Relaxed structures: Fm-3m LiH(100) on P-4m2 AlInAs2(112) [zincblende (110)]

6 cells of LiH(100) on 1 of AlInAs2(112), with [011] along [1-10]; the film is strained by +3.7% and −1.8% in the plane and −0.4% along its normal. The learned potential PET-MAD placed the film on the substrate, for up to three pairs of terminations. DFT then relaxed up to 6 Å on each side of the interface, with the rest of the substrate held and the rest of the film rigid, and the same atoms of each slab alone.

The interface (11 Al, 22 As, 54 H, 11 In and 54 Li atoms), relaxed in r2SCAN+rVV10:
152
Lattice="5.8546 0 0 0 8.3105 0 0 0 53.76" pbc="T T F"
As 4.309 1.824 7.106
As 4.106 6.201 7.28
In 5.434 4.046 7.868
Al 5.421 8.14 7.912
In 2.947 1.926 9.384
Al 2.928 6.101 9.437
As 1.459 8.08 9.431
As 1.482 4.103 9.624
As 4.375 6.022 11.471
As 4.35 2.053 11.64
Al 5.842 4.028 11.601
In 5.83 8.201 11.607
As 1.464 3.958 13.566
Al 2.927 1.97 13.655
In 2.927 6.125 13.655
As 1.464 8.292 13.744
As 4.391 1.895 15.643
In 0 4.063 15.732
Al 0 8.218 15.732
As 4.391 6.23 15.821
As 1.464 8.144 17.721
In 2.927 2.001 17.81
Al 2.927 6.156 17.81
As 1.464 4.168 17.899
As 4.391 6.081 19.798
Al 0 4.093 19.887
In 0 8.249 19.887
As 4.391 2.106 19.977
As 1.464 4.019 21.876
Al 2.927 2.031 21.965
In 2.927 6.187 21.965
As 1.464 0.043 22.054
As 4.364 1.942 23.968
In 5.845 4.089 24.027
Al 0.009 8.298 24.037
As 4.431 6.291 24.094
Al 2.942 6.216 26.043
As 1.5 8.209 26.018
In 2.981 2.067 26.2
As 1.502 4.233 26.154
Al 5.764 4.237 28.011
In 5.718 8.196 28.038
As 4.162 6.095 28.125
As 4.465 2.174 28.348
H 0.736 4.558 29.485
Li 2.066 6.201 29.752
H 0.689 7.803 29.751
Li 4.378 0.92 30.736
Li 4.311 3.368 30.722
Li 4.308 6.298 30.714
Li 1.691 0.771 30.822
Li 1.652 3.417 30.79
H 3.066 4.853 30.891
H 3.156 7.73 30.858
H 0.158 2.126 30.966
H 2.961 2.124 31.098
H 4.66 6.282 32.666
H 1.58 0.689 32.845
Li 0.118 2.133 32.808
H 4.552 3.549 32.842
Li 3.02 4.906 32.767
Li 3.056 7.663 32.764
H 4.563 0.721 32.854
Li 3.054 2.129 32.894
H 1.56 3.562 32.851
H 1.585 6.284 32.921
Li 0.171 4.916 32.988
Li 0.183 7.652 32.968
Li 1.612 0.749 34.843
Li 4.536 0.747 34.833
Li 1.608 3.51 34.847
Li 4.528 3.516 34.835
H 3.089 4.908 34.842
Li 1.65 6.288 34.848
H 3.094 7.664 34.84
H 0.15 2.131 34.855
H 3.064 2.132 34.851
H 0.132 4.909 34.861
Li 4.523 6.287 34.874
H 0.139 7.664 34.856
H 1.612 0.746 36.839
H 4.539 0.746 36.839
Li 0.148 2.131 36.839
Li 3.076 2.131 36.839
H 1.612 3.516 36.839
H 4.539 3.516 36.839
Li 0.148 4.902 36.839
Li 3.076 4.902 36.839
H 1.612 6.287 36.839
H 4.539 6.287 36.839
Li 0.148 7.672 36.839
Li 3.076 7.672 36.839
Li 1.612 0.746 38.827
Li 4.539 0.746 38.827
H 0.148 2.131 38.827
H 3.076 2.131 38.827
Li 1.612 3.516 38.827
Li 4.539 3.516 38.827
H 0.148 4.902 38.827
H 3.076 4.902 38.827
Li 1.612 6.287 38.827
Li 4.539 6.287 38.827
H 0.148 7.672 38.827
H 3.076 7.672 38.827
H 1.612 0.746 40.814
H 4.539 0.746 40.814
Li 0.148 2.131 40.814
Li 3.076 2.131 40.814
H 1.612 3.516 40.814
H 4.539 3.516 40.814
Li 0.148 4.902 40.814
Li 3.076 4.902 40.814
H 1.612 6.287 40.814
H 4.539 6.287 40.814
Li 0.148 7.672 40.814
Li 3.076 7.672 40.814
Li 1.612 0.746 42.802
Li 4.539 0.746 42.802
H 0.148 2.131 42.802
H 3.076 2.131 42.802
Li 1.612 3.516 42.802
Li 4.539 3.516 42.802
H 0.148 4.902 42.802
H 3.076 4.902 42.802
Li 1.612 6.287 42.802
Li 4.539 6.287 42.802
H 0.148 7.672 42.802
H 3.076 7.672 42.802
H 1.613 0.747 44.77
H 4.54 0.747 44.77
Li 0.147 2.132 44.774
Li 3.075 2.132 44.774
H 1.613 3.517 44.77
H 4.54 3.517 44.77
Li 0.147 4.902 44.774
Li 3.075 4.902 44.774
H 1.613 6.287 44.77
H 4.54 6.287 44.77
Li 0.147 7.672 44.774
Li 3.075 7.672 44.774
Li 1.611 0.744 46.686
Li 4.539 0.744 46.686
Li 1.611 3.514 46.686
Li 4.539 3.514 46.686
Li 1.611 6.284 46.686
Li 4.539 6.284 46.686
H 0.149 2.132 46.75
H 3.076 2.132 46.75
H 0.149 4.902 46.75
H 3.076 4.902 46.75
H 0.149 7.672 46.75
H 3.076 7.672 46.75

The strained slab of Fm-3m LiH(100) alone (54 H and 54 Li atoms), relaxed in r2SCAN+rVV10:
108
Lattice="5.8546 0 0 0 8.3105 0 0 0 30.24" pbc="T T F"
Li 1.625 0.752 7.23
Li 4.552 0.752 7.23
H 0.161 2.138 7.18
H 3.089 2.138 7.18
Li 1.625 3.522 7.23
Li 4.552 3.522 7.23
H 0.161 4.908 7.18
H 3.089 4.908 7.18
Li 1.625 6.293 7.23
Li 4.552 6.293 7.23
H 0.161 7.678 7.18
H 3.089 7.678 7.18
H 1.626 0.753 9.169
H 4.553 0.753 9.169
Li 0.161 2.138 9.164
Li 3.088 2.138 9.164
H 1.626 3.523 9.169
H 4.553 3.523 9.169
Li 0.161 4.908 9.164
Li 3.088 4.908 9.164
H 1.626 6.293 9.169
H 4.553 6.293 9.169
Li 0.161 7.678 9.164
Li 3.088 7.678 9.164
Li 1.625 0.753 11.143
Li 4.552 0.753 11.143
H 0.162 2.138 11.144
H 3.09 2.138 11.144
Li 1.625 3.523 11.143
Li 4.552 3.523 11.143
H 0.162 4.909 11.144
H 3.09 4.909 11.144
Li 1.625 6.293 11.143
Li 4.552 6.293 11.143
H 0.162 7.679 11.144
H 3.09 7.679 11.144
H 1.626 0.753 13.117
H 4.553 0.753 13.117
Li 0.162 2.138 13.117
Li 3.09 2.138 13.117
H 1.626 3.524 13.117
H 4.553 3.524 13.117
Li 0.162 4.909 13.117
Li 3.09 4.909 13.117
H 1.626 6.294 13.117
H 4.553 6.294 13.117
Li 0.162 7.679 13.117
Li 3.09 7.679 13.117
Li 1.626 0.753 15.104
Li 4.553 0.753 15.104
H 0.162 2.138 15.104
H 3.09 2.138 15.104
Li 1.626 3.524 15.104
Li 4.553 3.524 15.104
H 0.162 4.909 15.104
H 3.09 4.909 15.104
Li 1.626 6.294 15.104
Li 4.553 6.294 15.104
H 0.162 7.679 15.104
H 3.09 7.679 15.104
H 1.626 0.753 17.091
H 4.553 0.753 17.091
Li 0.162 2.138 17.091
Li 3.09 2.138 17.091
H 1.626 3.524 17.091
H 4.553 3.524 17.091
Li 0.162 4.909 17.091
Li 3.09 4.909 17.091
H 1.626 6.294 17.091
H 4.553 6.294 17.091
Li 0.162 7.679 17.091
Li 3.09 7.679 17.091
Li 1.626 0.753 19.079
Li 4.553 0.753 19.079
H 0.162 2.138 19.079
H 3.09 2.138 19.079
Li 1.626 3.524 19.079
Li 4.553 3.524 19.079
H 0.162 4.909 19.079
H 3.09 4.909 19.079
Li 1.626 6.294 19.079
Li 4.553 6.294 19.079
H 0.162 7.679 19.079
H 3.09 7.679 19.079
H 1.627 0.754 21.047
H 4.554 0.754 21.047
H 1.627 3.524 21.047
H 4.554 3.524 21.047
H 1.627 6.294 21.047
H 4.554 6.294 21.047
Li 0.161 2.139 21.051
Li 3.089 2.139 21.051
Li 0.161 4.909 21.051
Li 3.089 4.909 21.051
Li 0.161 7.679 21.051
Li 3.089 7.679 21.051
Li 1.626 0.751 22.963
Li 4.553 0.751 22.963
H 0.163 2.139 23.027
H 3.09 2.139 23.027
Li 1.626 3.521 22.963
Li 4.553 3.521 22.963
H 0.163 4.909 23.027
H 3.09 4.909 23.027
Li 1.626 6.292 22.963
Li 4.553 6.292 22.963
H 0.163 7.679 23.027
H 3.09 7.679 23.027
